Relaxed structures from a DFT study of an O vacancy holding one H in amorphous In-Ga-Zn oxide (In:Ga:Zn = 1:2:1)

They can include metastable forms and reference structures, such as a clean host or a free molecule. Learned potentials proposed many of the starting structures, and made any amorphous part.

A periodic cell (Ga36HIn18O98Zn18, charge +1), relaxed in r2SCAN:
171
Lattice="12.8322 0 0 0 12.8322 0 0 0 12.8322" pbc="T T T"
Ga 2.292 12.2 0.018
Zn 7.6 1.423 0.095
Zn 2.214 2.342 0.086
O 6.752 7.888 0.142
O 9.383 6.971 0.273
O 11.79 9.069 0.292
O 8.779 10.102 0.437
O 5.88 10.329 0.612
O 10.653 12.405 0.64
O 4.561 0.159 0.724
O 12.377 6.321 0.708
O 4.259 8.151 0.823
O 7.73 12.463 0.768
H 7.252 5.202 0.861
O 6.469 2.679 1.04
Ga 10.147 2.737 1.014
O 4.344 5.352 1.02
O 1.628 3.763 1.111
O 1.574 7.774 1.2
O 2.924 10.802 1.185
Ga 7.373 9.312 1.323
In 12.508 0.119 1.394
O 1.707 0.703 1.403
O 11.847 2.181 1.407
Ga 4.655 11.33 1.562
Ga 9.237 11.679 1.63
O 7.349 5.344 1.845
Zn 5.066 1.619 1.972
In 5.55 6.875 1.951
Ga 2.22 9.317 2.013
Ga 0.171 3.415 2.131
Ga 11.78 9.454 2.078
Zn 8.945 6.6 2.154
Zn 3.244 4.3 2.254
Ga 7.379 3.539 2.379
O 9.103 2.907 2.546
In 0.301 6.596 2.667
O 7.385 7.963 2.686
O 10.562 10.708 2.728
O 3.732 2.567 2.921
O 0.605 9.845 2.86
O 7.582 10.542 2.901
O 8.758 0.16 3.021
O 12.159 4.77 2.981
O 11.413 7.884 3.01
Zn 2.219 1.384 3.153
O 2.047 5.42 3.408
O 4.855 11.121 3.395
O 12.318 0.026 3.479
O 3.219 8.754 3.469
O 5.944 0.792 3.706
Ga 7.231 12.209 3.724
O 0.678 2.556 3.818
O 4.795 6.159 3.778
O 6.459 3.685 3.912
O 9.548 5.98 3.896
Ga 9.345 1.536 4.094
Zn 10.756 4.509 4.244
Ga 7.574 9.145 4.164
Zn 2.969 6.941 4.3
Ga 11.257 11.531 4.259
Ga 10.364 7.547 4.48
Ga 4.375 9.594 4.596
Ga 12.179 1.438 4.7
O 10.732 2.63 4.732
O 2.369 0.338 4.766
Zn 0.559 9.292 4.814
In 4.321 12.614 4.832
Ga 5.759 5.125 4.914
O 0.854 7.339 4.927
In 1.279 4.261 5
O 9.108 8.802 5.008
O 10.311 0.068 5.119
Ga 6.183 2.198 5.128
O 6.075 9.071 5.216
O 8.018 1.907 5.364
O 11.807 10.315 5.482
O 7.474 11.694 5.472
O 12.338 4.953 5.898
O 3.782 8.016 5.945
O 6.534 6.421 6.004
O 4.192 10.833 5.981
O 5.07 1.091 6.242
O 5.552 3.744 6.162
O 11.07 7.486 6.15
O 2.696 5.351 6.344
Ga 1.741 0.945 6.426
O 12.73 0.904 6.364
O 2.043 2.782 6.417
Ga 12.693 6.741 6.555
O 1.388 9.842 6.576
Ga 5.499 7.795 6.726
In 9.188 12.171 6.67
Zn 9.763 8.856 6.899
Zn 6.694 10.613 6.878
Zn 8.801 2.573 6.964
Zn 7.991 5.975 7.106
Ga 2.77 7.05 7.189
Ga 2.825 10.725 7.208
O 9.201 4.4 7.423
Zn 11.2 4.429 7.398
O 2.514 12.522 7.531
Ga 2.794 3.971 7.563
In 12.541 10.416 7.612
O 8.656 10.4 7.675
O 9.299 1.009 7.945
O 1.13 7.136 7.928
Ga 5.272 0.668 8.031
Ga 5.851 3.675 7.977
O 8.685 7.507 8.045
O 6.211 9.005 8.002
O 11.016 11.812 7.974
O 4.355 6.88 8.165
O 6.613 2.009 8.301
O 6.177 11.925 8.3
In 11.664 0.881 8.369
O 11.715 6.011 8.425
O 11.587 2.966 8.542
O 11.141 9.107 8.482
O 4.183 3.586 8.647
O 6.881 5 8.627
O 3.395 10.029 8.828
O 0.892 1.378 8.988
O 1.756 4.308 9.147
Ga 8.516 4.509 9.264
Ga 7.531 8.434 9.258
Zn 5.225 10.525 9.253
In 10.382 7.314 9.422
In 9.883 10.616 9.424
O 4.15 0.735 9.472
Ga 0.406 3.033 9.478
O 0.671 11.209 9.487
In 7.961 1.057 9.634
In 2.194 12.74 9.69
In 0.39 5.945 9.882
Ga 4.76 6.976 9.925
O 8.793 2.928 10.061
O 6.528 7.282 10.262
Zn 3.438 4.008 10.39
O 9.214 5.76 10.379
O 9.016 8.861 10.393
O 11.271 1.01 10.535
Ga 2.633 9.686 10.528
O 8.835 12.185 10.592
O 6.223 10.015 10.823
O 12.533 3.992 10.865
In 10.666 3 10.971
O 3.949 8.381 10.988
O 4.215 5.655 11.062
O 11.616 7.02 11.147
O 11.009 10.915 11.148
Ga 12.817 10.734 11.203
O 3.054 11.342 11.242
O 6.624 0.703 11.278
O 1.016 9.192 11.3
In 4.589 1.041 11.495
O 1.472 6.607 11.475
O 2.43 0.929 11.674
Ga 10.374 12.72 11.68
In 7.582 6.169 11.785
O 4.117 3.042 11.938
In 7.251 11.444 11.901
Ga 5.342 8.915 12.215
Zn 9.99 8.92 12.302
Zn 5.452 4.425 12.434
O 9.476 1.715 12.451
Ga 0.245 7.75 12.456
Ga 10.882 5.957 12.597
O 0.488 11.8 12.617
O 10.295 4.221 12.732
In 3.105 6.68 12.683

A periodic cell (Ga36HIn18O98Zn18, charge +1), relaxed in HSE06:
171
Lattice="12.8322 0 0 0 12.8322 0 0 0 12.8322" pbc="T T T"
Ga 2.268 12.204 0.019
Zn 7.627 1.404 0.134
Zn 2.201 2.34 0.082
O 6.705 7.918 0.149
O 9.346 6.966 0.246
O 11.769 9.06 0.329
O 8.766 10.087 0.457
O 4.571 0.183 0.743
O 12.334 6.319 0.712
O 5.856 10.35 0.667
O 10.649 12.398 0.652
H 7.127 5.228 0.847
O 4.21 8.186 0.82
O 7.747 12.44 0.793
Ga 10.167 2.765 0.94
O 4.292 5.406 0.982
O 6.532 2.65 1.095
O 1.611 3.768 1.092
O 1.545 7.78 1.203
O 2.907 10.824 1.204
Ga 7.335 9.341 1.334
In 12.492 0.129 1.406
O 1.685 0.703 1.404
O 11.848 2.19 1.393
Ga 4.63 11.363 1.59
Ga 9.247 11.659 1.651
O 7.23 5.388 1.818
Zn 5.106 1.638 1.993
In 5.476 6.908 1.951
Ga 2.222 9.313 2.017
Ga 0.175 3.416 2.125
Zn 8.816 6.65 2.101
Ga 11.795 9.437 2.111
Zn 3.224 4.324 2.22
Ga 7.404 3.594 2.373
O 9.188 3.168 2.457
In 0.283 6.559 2.646
O 7.314 7.999 2.684
O 10.574 10.699 2.749
O 3.744 2.599 2.88
O 0.618 9.852 2.877
O 7.622 10.558 2.927
O 8.74 0.222 3.02
O 12.148 4.736 3.021
Zn 2.265 1.392 3.135
O 11.476 7.873 3.066
O 2.013 5.423 3.391
O 4.858 11.143 3.417
O 12.274 0.019 3.489
O 3.25 8.752 3.456
O 5.951 0.797 3.743
Zn 10.427 4.301 3.743
Ga 7.233 12.214 3.737
O 0.722 2.561 3.792
O 9.48 5.982 3.785
O 4.779 6.129 3.768
O 6.536 3.693 3.94
Ga 7.591 9.142 4.172
Ga 9.388 1.36 4.277
Zn 2.956 6.941 4.308
Ga 11.275 11.492 4.293
Ga 10.369 7.452 4.469
O 10.74 2.552 4.62
Ga 4.382 9.597 4.601
Ga 12.253 1.466 4.659
O 2.407 0.353 4.758
Zn 0.573 9.277 4.829
Ga 5.761 5.117 4.906
In 4.343 12.616 4.874
In 1.297 4.263 4.993
O 0.912 7.345 4.966
O 9.12 8.727 4.991
Ga 6.218 2.195 5.141
O 6.087 9.082 5.218
O 10.273 12.773 5.2
O 8.041 1.896 5.433
O 11.817 10.277 5.509
O 7.475 11.699 5.486
O 3.793 8.03 5.947
O 6.524 6.412 6.002
O 4.194 10.829 5.989
O 12.542 4.923 6.085
O 11.084 7.388 6.134
O 5.585 3.735 6.162
O 12.746 0.92 6.334
O 5.106 1.09 6.269
O 2.772 5.356 6.317
Ga 1.758 0.949 6.416
O 2.086 2.777 6.389
Ga 12.748 6.725 6.55
O 1.39 9.877 6.595
Ga 5.497 7.788 6.726
In 9.143 12.129 6.758
Zn 9.81 8.817 6.872
Zn 6.66 10.598 6.859
Zn 8.731 2.55 7.087
Zn 7.991 5.944 7.089
Ga 2.78 7.043 7.178
Ga 2.833 10.737 7.223
Zn 11.207 4.442 7.388
Ga 2.817 3.976 7.528
O 9.204 4.385 7.45
O 2.533 12.537 7.53
In 12.547 10.405 7.632
O 8.663 10.346 7.696
O 1.153 7.131 7.942
O 9.281 0.964 8.002
Ga 5.859 3.667 7.98
O 8.714 7.47 8.016
O 6.219 8.993 7.996
O 11.028 11.799 8.001
Ga 5.306 0.664 8.055
O 4.357 6.904 8.165
O 6.649 2.012 8.332
O 6.178 11.906 8.285
In 11.68 0.859 8.371
O 11.588 2.934 8.523
O 11.701 5.993 8.493
O 11.145 9.095 8.471
O 4.19 3.562 8.624
O 6.886 4.989 8.63
O 3.397 10.047 8.842
O 0.895 1.358 8.979
O 1.772 4.309 9.101
Ga 7.569 8.402 9.189
Ga 8.522 4.537 9.286
Zn 5.233 10.53 9.269
Ga 0.43 3.035 9.403
In 10.389 7.315 9.427
In 9.891 10.596 9.434
O 4.185 0.706 9.499
O 0.69 11.209 9.489
In 7.987 1.079 9.708
In 2.215 12.746 9.691
In 0.397 5.931 9.883
Ga 4.756 7.024 9.921
O 8.835 2.947 10.049
O 6.523 7.333 10.241
Zn 3.441 4.022 10.353
O 9.172 5.811 10.387
O 9.005 8.863 10.365
O 11.272 0.986 10.531
Ga 2.608 9.698 10.525
O 8.831 12.171 10.616
O 12.583 3.965 10.816
In 10.726 2.981 10.91
O 6.141 10.091 10.896
O 4.176 5.692 11.025
O 3.928 8.398 10.995
O 11.015 10.909 11.145
O 11.594 7.046 11.161
Ga 12.824 10.753 11.2
O 6.631 0.714 11.309
O 0.999 9.202 11.31
O 3.011 11.346 11.251
In 4.599 1.064 11.517
O 1.433 6.616 11.481
O 2.45 0.931 11.68
Ga 10.376 12.707 11.689
In 7.545 6.223 11.772
O 4.129 3.063 11.903
In 7.249 11.458 11.925
Ga 5.304 8.964 12.241
Zn 9.978 8.912 12.32
O 9.484 1.703 12.431
Zn 5.402 4.516 12.359
Ga 0.211 7.756 12.465
O 10.351 4.212 12.629
Ga 10.854 5.967 12.569
O 0.465 11.824 12.618
In 3.075 6.727 12.653

A periodic cell (Ga36HIn18O98Zn18, charge +1), relaxed in r2SCAN:
171
Lattice="12.8322 0 0 0 12.8322 0 0 0 12.8322" pbc="T T T"
Ga 2.244 12.205 0.03
Zn 7.567 1.474 0.101
Zn 2.181 2.352 0.098
O 9.419 7.026 0.1
O 6.812 7.925 0.076
O 11.727 9.032 0.262
O 8.752 10.143 0.407
O 5.819 10.343 0.643
O 10.608 12.428 0.64
O 4.511 0.153 0.745
O 7.688 12.502 0.742
O 12.359 6.363 0.76
O 4.342 8.048 0.863
O 6.456 2.772 1.032
Ga 10.116 2.779 1.001
O 4.376 5.266 1.05
O 1.579 3.758 1.151
O 1.617 7.726 1.186
O 2.822 10.785 1.244
Ga 7.342 9.369 1.303
In 12.462 0.153 1.372
O 1.669 0.707 1.398
O 11.802 2.208 1.434
Ga 4.574 11.323 1.592
Ga 9.184 11.704 1.617
O 7.552 5.553 1.853
In 5.728 6.753 1.894
Zn 5.089 1.647 1.966
Zn 9.006 6.874 2.033
Ga 2.112 9.286 2.053
Ga 11.537 9.297 2.052
Ga 0.116 3.439 2.182
Ga 7.41 3.793 2.28
Zn 3.241 4.246 2.256
O 9.067 2.959 2.513
In 0.326 6.601 2.704
O 7.451 8.079 2.677
O 10.501 10.687 2.721
O 10.78 7.693 2.825
O 3.713 2.521 2.939
O 0.383 9.471 2.87
O 7.573 10.633 2.875
O 8.761 0.213 2.989
O 12.098 4.815 3.033
Zn 2.178 1.365 3.158
O 2.085 5.393 3.42
O 4.794 11.101 3.414
O 3.094 8.783 3.534
O 12.348 12.827 3.458
O 5.918 0.79 3.696
Ga 7.248 12.278 3.728
O 0.638 2.551 3.839
O 6.472 3.712 3.847
O 4.9 6.209 3.772
Ga 9.311 1.635 4.013
Zn 3.074 6.906 4.227
Ga 7.58 9.258 4.161
Ga 11.248 11.522 4.219
Zn 10.85 4.539 4.466
Ga 10.279 7.533 4.59
Ga 4.35 9.573 4.604
Ga 12.125 1.387 4.71
O 10.718 2.622 4.744
O 9.482 5.861 4.742
O 2.345 0.316 4.771
O 0.747 7.263 4.829
In 4.301 12.599 4.847
Ga 5.849 5.144 4.896
Zn 0.476 9.214 4.886
In 1.319 4.232 5.012
O 10.327 0.084 5.066
Ga 6.173 2.214 5.066
O 9.041 8.807 5.097
O 6.069 9.062 5.195
O 8.001 1.893 5.326
O 7.505 11.661 5.443
O 11.811 10.368 5.49
O 3.824 7.952 5.919
O 12.379 4.916 5.953
O 4.167 10.807 5.995
O 5.596 3.74 6.134
O 6.611 6.345 6.097
O 11.223 7.706 6.139
O 5.075 1.087 6.232
Ga 1.715 0.918 6.428
O 12.705 0.907 6.381
O 2.05 2.749 6.431
O 2.707 5.313 6.352
Zn 8.512 6.09 6.456
Ga 12.694 6.714 6.587
O 1.369 9.782 6.602
In 9.221 12.191 6.631
Ga 5.561 7.75 6.695
Zn 8.818 2.555 6.906
Zn 9.803 8.924 6.942
Zn 6.719 10.601 6.875
Ga 2.81 7.014 7.177
Ga 2.807 10.687 7.22
O 9.205 4.379 7.382
Zn 11.227 4.39 7.442
O 2.456 12.478 7.537
Ga 2.763 3.946 7.589
O 8.666 10.436 7.648
In 12.54 10.426 7.636
O 9.3 1.015 7.928
Ga 5.816 3.625 7.939
O 1.168 7.114 7.908
O 8.768 7.398 7.939
Ga 5.268 0.637 8.022
O 6.257 8.961 7.983
O 11.011 11.816 7.988
O 4.363 6.87 8.179
O 6.604 1.992 8.289
O 6.136 11.879 8.278
In 11.653 0.881 8.388
O 11.744 6.018 8.391
O 11.149 9.132 8.54
O 11.588 2.961 8.607
O 4.175 3.59 8.653
O 6.841 4.876 8.797
O 3.383 10.009 8.85
O 0.882 1.365 8.998
O 1.752 4.29 9.169
Ga 8.626 4.566 9.174
Ga 7.569 8.252 9.156
Zn 5.241 10.455 9.247
H 6.583 5.754 9.253
In 10.412 7.313 9.421
In 9.831 10.633 9.422
O 4.132 0.724 9.459
Ga 0.42 3.009 9.537
O 0.66 11.191 9.517
In 7.971 1.111 9.643
In 2.179 12.726 9.697
In 0.426 5.936 9.89
O 8.821 2.972 10
Ga 4.671 7.027 9.96
O 6.527 7.029 10.071
O 8.965 8.836 10.302
Zn 3.481 4.013 10.419
O 9.233 5.774 10.359
O 11.255 1.003 10.551
Ga 2.612 9.701 10.552
O 8.798 12.208 10.585
O 12.547 3.986 10.905
O 6.166 10.008 10.865
In 10.661 3.009 10.966
O 3.939 8.409 11.024
O 4.186 5.672 11.073
O 11.689 6.981 11.113
Ga 12.768 10.721 11.22
O 10.955 10.899 11.157
O 6.596 0.743 11.268
O 0.999 9.197 11.33
O 3.036 11.349 11.28
In 4.548 1.021 11.496
O 1.499 6.598 11.5
O 2.386 0.934 11.673
Ga 10.332 12.723 11.681
In 7.187 11.478 11.884
O 4.095 3.018 11.966
In 7.621 6.016 11.985
Zn 9.916 8.936 12.226
Ga 5.323 8.91 12.27
O 9.444 1.753 12.436
Zn 5.529 4.303 12.532
Ga 0.27 7.746 12.463
Ga 10.917 5.97 12.56
O 0.44 11.803 12.621
O 10.296 4.252 12.712
In 3.131 6.61 12.745

A periodic cell (Ga36HIn18O98Zn18, charge +1), relaxed in HSE06:
171
Lattice="12.8322 0 0 0 12.8322 0 0 0 12.8322" pbc="T T T"
Ga 2.224 12.191 0.023
Zn 7.572 1.472 0.102
Zn 2.198 2.325 0.131
O 9.404 7.011 0.106
O 6.819 7.942 0.064
O 11.707 9.034 0.261
O 8.747 10.144 0.416
O 10.607 12.443 0.625
O 4.535 0.156 0.749
O 5.807 10.342 0.658
O 7.696 12.496 0.734
O 12.349 6.391 0.782
O 4.355 8.026 0.839
O 6.472 2.773 1.049
Ga 10.123 2.786 1.015
O 4.353 5.274 1.037
O 1.566 3.742 1.157
O 1.611 7.741 1.193
O 2.819 10.787 1.236
Ga 7.327 9.385 1.304
In 12.452 0.146 1.377
O 1.652 0.687 1.403
O 11.797 2.197 1.454
Ga 4.565 11.33 1.595
Ga 9.19 11.71 1.604
O 7.537 5.551 1.894
In 5.728 6.74 1.872
Zn 5.111 1.637 1.985
Zn 8.98 6.885 2.035
Ga 2.091 9.304 2.06
Ga 11.528 9.3 2.051
Ga 0.116 3.42 2.196
Zn 3.229 4.247 2.249
Ga 7.415 3.791 2.3
O 9.072 2.96 2.521
In 0.347 6.578 2.702
O 7.421 8.088 2.663
O 10.5 10.704 2.707
O 10.745 7.723 2.826
O 3.701 2.512 2.9
O 0.372 9.539 2.856
O 7.56 10.63 2.895
O 8.767 0.213 2.986
O 12.107 4.808 3.023
Zn 2.176 1.357 3.159
O 2.087 5.387 3.443
O 4.764 11.113 3.415
O 3.101 8.783 3.514
O 12.338 12.83 3.459
O 5.932 0.778 3.722
Ga 7.272 12.275 3.746
O 4.924 6.178 3.751
O 0.637 2.551 3.857
O 6.477 3.69 3.861
Ga 9.317 1.633 4.011
Zn 3.122 6.902 4.192
Ga 7.565 9.24 4.155
Ga 11.237 11.525 4.212
Zn 10.868 4.538 4.462
Ga 10.278 7.535 4.589
Ga 4.339 9.583 4.594
Ga 12.124 1.378 4.722
O 9.498 5.859 4.737
O 2.375 0.331 4.778
O 10.72 2.617 4.759
O 0.7 7.294 4.768
Ga 5.862 5.128 4.897
Zn 0.459 9.25 4.867
In 4.316 12.594 4.867
In 1.329 4.22 5.025
O 10.326 0.086 5.066
Ga 6.197 2.198 5.091
O 9.012 8.776 5.1
O 6.056 9.073 5.191
O 8.025 1.901 5.332
O 11.767 10.366 5.488
O 7.525 11.683 5.462
O 12.4 4.936 5.946
O 3.829 7.93 5.893
O 4.132 10.802 5.983
O 5.63 3.729 6.146
O 6.61 6.344 6.085
O 11.213 7.692 6.141
O 5.09 1.077 6.249
Ga 1.722 0.912 6.424
O 12.716 0.887 6.382
O 2.711 5.293 6.356
Zn 8.517 6.091 6.442
O 2.035 2.746 6.451
Ga 12.719 6.738 6.534
O 1.338 9.84 6.583
In 9.237 12.202 6.639
Ga 5.562 7.753 6.68
Zn 8.907 2.565 6.879
Zn 9.805 8.925 6.935
Zn 6.747 10.6 6.883
Ga 2.821 7.001 7.157
Ga 2.791 10.7 7.224
O 9.23 4.391 7.388
Zn 11.257 4.429 7.459
O 2.473 12.494 7.546
Ga 2.749 3.944 7.604
In 12.524 10.426 7.64
O 8.688 10.451 7.645
O 1.172 7.135 7.841
O 9.298 1.018 7.928
Ga 5.815 3.595 7.949
O 8.789 7.39 7.935
Ga 5.262 0.615 8.042
O 6.279 8.945 7.974
O 11.016 11.824 7.997
O 4.363 6.894 8.168
O 6.578 1.968 8.339
O 6.102 11.849 8.265
In 11.665 0.875 8.397
O 11.768 6.028 8.434
O 11.143 9.138 8.542
O 11.619 2.947 8.552
O 4.17 3.595 8.648
O 6.843 4.852 8.799
O 3.366 9.999 8.84
O 0.869 1.343 9.04
Ga 7.584 8.22 9.139
O 1.739 4.284 9.178
Ga 8.634 4.575 9.168
H 6.576 5.719 9.243
Zn 5.233 10.425 9.243
In 10.424 7.316 9.423
In 9.827 10.63 9.42
O 4.133 0.704 9.482
Ga 0.411 3.001 9.519
O 0.667 11.185 9.506
In 7.989 1.132 9.651
In 2.185 12.721 9.706
In 0.402 5.902 9.94
Ga 4.671 7.039 9.948
O 8.848 2.983 9.99
O 6.523 7.026 10.056
O 9.211 5.798 10.346
O 8.965 8.835 10.288
Zn 3.506 4.015 10.421
O 11.232 1.021 10.545
Ga 2.6 9.695 10.542
O 8.796 12.216 10.58
O 12.525 3.969 10.883
O 6.147 10.044 10.887
In 10.654 3.006 10.993
O 3.947 8.424 11.009
O 4.154 5.697 11.051
O 11.674 6.974 11.131
O 10.966 10.922 11.129
Ga 12.773 10.726 11.205
O 6.602 0.75 11.267
O 0.988 9.196 11.324
O 3.001 11.339 11.272
In 4.555 1.019 11.506
O 1.48 6.601 11.518
O 2.406 0.92 11.691
Ga 10.341 12.712 11.664
In 7.186 11.495 11.879
O 4.114 3.01 11.959
In 7.603 6.03 11.965
Zn 9.887 8.912 12.241
Ga 5.327 8.919 12.268
O 9.444 1.778 12.449
Ga 0.26 7.76 12.475
Zn 5.538 4.289 12.559
Ga 10.913 5.98 12.585
O 0.422 11.807 12.614
O 10.332 4.253 12.728
In 3.131 6.622 12.728
